Relaxed point defects in Cd4BeTe5 (I-4)

Each is one defect in a periodic cell, named by the atoms that it adds and removes. Nearby atoms may have rearranged, and its site needn't be the most stable one. Unless it was free, the lattice is the bulk crystal's, which may come from another functional.

Li in place of one Cd atom (Be5Cd19LiTe25, charge +1), loosely relaxed in r2SCAN+rVV10:
50
Lattice="0 9.9766 0 -9.9766 0 0 -4.9883 4.9883 15.9059" pbc="T T T"
Cd -6.012 2.051 0.006
Be -9.907 9.914 0.024
Cd -7.777 6.026 0.063
Te -8.145 0.881 1.364
Te -1.716 9.023 1.441
Te -5.686 6.996 1.654
Te -4.103 3.151 1.825
Te -9.224 4.87 2.3
Be -5.003 5.142 3.018
Cd -7.123 8.953 3.11
Cd -2.817 10.959 3.195
Cd -10.902 7.018 3.285
Li -8.868 2.362 3.402
Te -7.103 4.419 4.194
Te -3.216 5.874 4.537
Te -5.031 10.019 4.687
Te -10.874 1.843 5.002
Te -9.101 8.277 5.02
Cd -2.112 3.972 6.31
Cd -3.999 7.943 6.307
Cd -7.962 6.106 6.389
Be -10.096 10.027 6.41
Cd -5.977 11.738 6.612
Te -11.864 9.074 7.789
Te -8.282 10.876 7.849
Te -10.024 5.006 7.925
Te -4.159 3.219 8.103
Te -5.873 6.82 8.105
Be -5.027 5.011 9.546
Cd -7.119 8.925 9.535
Cd -12.917 11.029 9.508
Cd -11.046 7.043 9.562
Cd -9.003 12.975 9.59
Te -6.814 4.123 10.948
Te -13.165 5.817 10.967
Te -5 9.942 11.071
Te -9.14 8.153 11.317
Te -10.898 11.813 11.311
Cd -7.859 6.051 12.692
Cd -13.901 7.922 12.688
Be -10.01 9.991 12.694
Cd -5.958 12.027 12.655
Cd -12.079 13.906 12.778
Te -11.791 9.105 14.141
Te -8.146 10.875 14.052
Te -9.95 5.032 14.252
Te -5.786 6.78 14.507
Te -14.11 13.04 14.541
Cd -7.428 8.7 15.607
Cd -8.791 13.001 15.783

Li in place of one Cd atom (Be10Cd39LiTe50, charge -1), relaxed in r2SCAN+rVV10:
100
Lattice="-9.9766 9.9766 6.3624 4.9883 14.965 3.1812 -9.9766 0 -12.7248" pbc="T T T"
Te -9.926 4.884 -11.056
Cd -10.966 7.008 -9.589
Li -8.941 2.897 -9.518
Be -14.957 4.983 -9.541
Cd -7.078 8.94 -9.541
Te -6.87 4.108 -8.231
Te -13.133 5.856 -8.143
Te -6.819 14.099 -8.147
Te -4.995 9.978 -7.956
Te -9.112 8.142 -7.76
Te -10.852 11.804 -7.765
Cd -6.041 2.143 -6.43
Cd -7.865 5.969 -6.406
Cd -13.949 7.89 -6.375
Cd -3.97 7.891 -6.372
Be -19.936 9.981 -6.353
Be -9.979 9.972 -6.369
Cd -6.006 12.071 -6.367
Cd -12.066 13.938 -6.353
Cd -16.062 12.029 -6.322
Cd -7.835 16.017 -6.316
Te -11.808 9.107 -4.966
Te -8.151 10.85 -4.971
Te -11.803 19.081 -4.966
Te -18.214 10.926 -4.918
Te -9.972 4.993 -4.79
Te -9.969 14.969 -4.79
Te -4.132 3.159 -4.594
Te -5.862 6.811 -4.584
Te -14.107 13.143 -4.587
Te -4.112 13.149 -4.583
Te -15.841 16.79 -4.588
Te -5.771 16.808 -4.616
Cd -2.909 1.036 -3.18
Be -4.984 4.987 -3.185
Cd -10.997 7.06 -3.199
Cd -7.069 8.951 -3.189
Cd -12.904 11.003 -3.184
Cd -2.913 11.006 -3.191
Cd -8.956 12.892 -3.192
Be -14.982 14.962 -3.162
Be -5.009 14.985 -3.194
Cd -10.987 17.045 -3.186
Cd -7.041 18.87 -3.221
Cd -12.885 20.98 -3.178
Te -6.813 4.114 -1.786
Te -3.159 5.85 -1.78
Te -6.817 14.086 -1.779
Te -13.132 15.841 -1.791
Te -3.158 15.838 -1.801
Te -14.985 9.978 -1.6
Te -4.988 9.971 -1.595
Te -0.881 1.828 -1.397
Te -9.108 8.152 -1.406
Te -10.854 11.801 -1.408
Te -0.874 11.799 -1.404
Te -9.095 18.142 -1.408
Te -10.858 21.791 -1.394
Cd -12.093 23.978 -0.056
Cd -2.028 4.004 0.044
Cd -7.891 6.013 -0.001
Cd -3.955 7.891 -0.004
Be -9.982 9.977 -0.004
Be -0.004 9.97 -0.002
Cd -6.013 12.055 -0.002
Cd -12.068 13.943 -0.004
Cd -2.087 13.949 -0.012
Cd -7.9 15.993 -0.008
Cd -3.965 17.873 -0.024
Be -9.979 19.957 -0.006
Te -11.809 9.107 1.394
Te -1.819 9.095 1.407
Te -8.158 10.847 1.399
Te 1.824 10.846 1.397
Te -11.803 19.078 1.395
Te -8.151 20.826 1.397
Te -9.979 14.96 1.583
Te -0.004 14.96 1.582
Te -5.857 6.814 1.783
Te -4.113 13.138 1.784
Te -5.856 16.788 1.776
Cd -7.07 8.954 3.189
Cd -2.914 10.987 3.185
Cd -8.955 12.887 3.191
Cd 1.026 12.886 3.18
Be -4.993 14.961 3.187
Cd -11 17.041 3.18
Cd -1.01 17.048 3.181
Cd -7.078 18.923 3.179
Cd -8.966 22.872 3.165
Te -6.813 14.092 4.59
Te -3.158 15.838 4.575
Te -4.996 9.987 4.779
Te -4.991 19.951 4.76
Te -9.103 18.12 4.967
Te 0.881 18.124 4.963
Cd -7.953 15.953 6.403
Cd -3.97 17.871 6.36
Cd -6.013 22.033 6.355
Te -4.122 23.111 8.139
